Relaxed structures: Fm-3m Rh(111) on Pm-3m YbPd(111)

3 cells of Rh(111) on 1 of YbPd(111), with [11-2] along [10-1]; the film is strained by +3.2% and +3.2% in the plane and −1.6% along its normal. The learned potential PET-MAD placed the film on the substrate, for up to three pairs of terminations. DFT then relaxed up to 6 Å on each side of the interface, with the rest of the substrate held and the rest of the film rigid, and the same atoms of each slab alone.

The interface (6 Pd, 18 Rh and 6 Yb atoms), relaxed in r2SCAN+rVV10:
30
Lattice="4.794 0 0 -2.397 4.1517 0 0 0 38.4" pbc="T T F"
Yb 0.001 0 7.348
Pd 0 2.765 8.592
Yb 2.399 1.382 9.528
Pd 0 0 10.466
Yb 0.002 2.768 11.596
Pd 2.396 1.385 12.572
Yb 4.79 0.001 13.6
Pd -0.004 2.768 14.671
Yb 2.396 1.382 15.54
Pd 2.397 4.147 16.649
Yb 0.004 2.756 17.922
Pd 2.405 1.368 18.206
Rh 0.785 1.315 20.346
Rh 3.175 2.772 20.359
Rh 0.839 4.136 20.355
Rh 0.002 2.736 22.446
Rh 2.391 1.352 22.484
Rh 2.4 4.123 22.476
Rh 3.994 1.36 24.61
Rh 1.591 2.735 24.613
Rh -0.797 4.112 24.615
Rh 0.797 1.352 26.774
Rh 3.194 2.736 26.774
Rh 0.797 4.12 26.774
Rh 2.391 1.347 28.906
Rh -0.006 2.73 28.906
Rh 2.391 4.114 28.906
Rh 3.991 1.346 30.993
Rh 1.595 2.73 30.993
Rh -0.803 4.114 30.993

The slab of Pm-3m YbPd(111) alone (6 Pd and 6 Yb atoms), relaxed in r2SCAN+rVV10:
12
Lattice="4.794 0 0 -2.397 4.1517 0 0 0 24" pbc="T T F"
Yb 0.001 0 6.527
Pd 0 2.765 7.772
Yb 2.399 1.382 8.707
Pd 0 0 9.645
Yb 0.002 2.768 10.775
Pd 2.396 1.385 11.751
Yb 4.788 0.004 12.774
Pd -0.006 2.771 13.832
Yb 2.392 1.387 14.729
Pd 4.782 0.007 15.862
Yb -0.008 2.772 17
Pd 2.388 1.39 17.414

The strained slab of Fm-3m Rh(111) alone (18 Rh atoms), relaxed in r2SCAN+rVV10:
18
Lattice="4.794 0 0 -2.397 4.1517 0 0 0 24" pbc="T T F"
Rh 0.797 1.354 6.695
Rh 3.194 2.738 6.695
Rh 0.797 4.122 6.695
Rh 2.393 1.354 8.782
Rh -0.004 2.738 8.782
Rh 2.393 4.122 8.782
Rh 3.99 1.355 10.913
Rh 1.593 2.739 10.913
Rh -0.804 4.123 10.913
Rh 0.798 1.357 13.086
Rh 3.195 2.741 13.086
Rh 0.798 4.125 13.086
Rh 2.392 1.351 15.218
Rh -0.005 2.735 15.218
Rh 2.392 4.119 15.218
Rh 3.992 1.351 17.305
Rh 1.595 2.735 17.305
Rh -0.802 4.119 17.305

The interface (6 Pd, 18 Rh and 6 Yb atoms), relaxed in r2SCAN+rVV10:
30
Lattice="4.794 0 0 -2.397 4.1517 0 0 0 38.4" pbc="T T F"
Pd 0.01 2.768 7.603
Yb 2.406 1.382 7.917
Pd -2.394 4.149 9.092
Yb 0.004 2.765 10.282
Pd 2.399 1.381 11.208
Yb -2.395 4.15 12.24
Pd -0.002 2.771 13.342
Yb 2.392 1.392 14.339
Pd 4.788 0.009 15.175
Yb -0.002 2.778 16.375
Pd 2.398 1.395 17.563
Yb 0.003 0.011 18.08
Rh 0.903 1.569 20.049
Rh -1.499 2.617 20.049
Rh 3.012 0.011 20.052
Rh 0.004 0.009 22.124
Rh 2.401 1.395 22.233
Rh 0.007 2.781 22.218
Rh 1.591 0.013 24.336
Rh -0.788 1.388 24.335
Rh 1.612 2.797 24.331
Rh 3.2 0.012 26.493
Rh 0.803 1.396 26.493
Rh -1.594 2.78 26.493
Rh 0 0.007 28.626
Rh 2.397 1.391 28.626
Rh 0 2.775 28.626
Rh 1.601 0.006 30.712
Rh -0.796 1.39 30.712
Rh 1.601 2.774 30.712

The slab of Pm-3m YbPd(111) alone (6 Pd and 6 Yb atoms), relaxed in r2SCAN+rVV10:
12
Lattice="4.794 0 0 -2.397 4.1517 0 0 0 24" pbc="T T F"
Pd 0.01 2.768 6.536
Yb 2.406 1.382 6.85
Pd -2.394 4.149 8.025
Yb 0.004 2.765 9.216
Pd 2.399 1.381 10.142
Yb -2.395 4.15 11.173
Pd -0.002 2.769 12.218
Yb 2.39 1.389 13.18
Pd 4.785 0.006 14.262
Yb -0.009 2.774 15.192
Pd 2.389 1.389 16.144
Yb 4.789 0.004 17.294
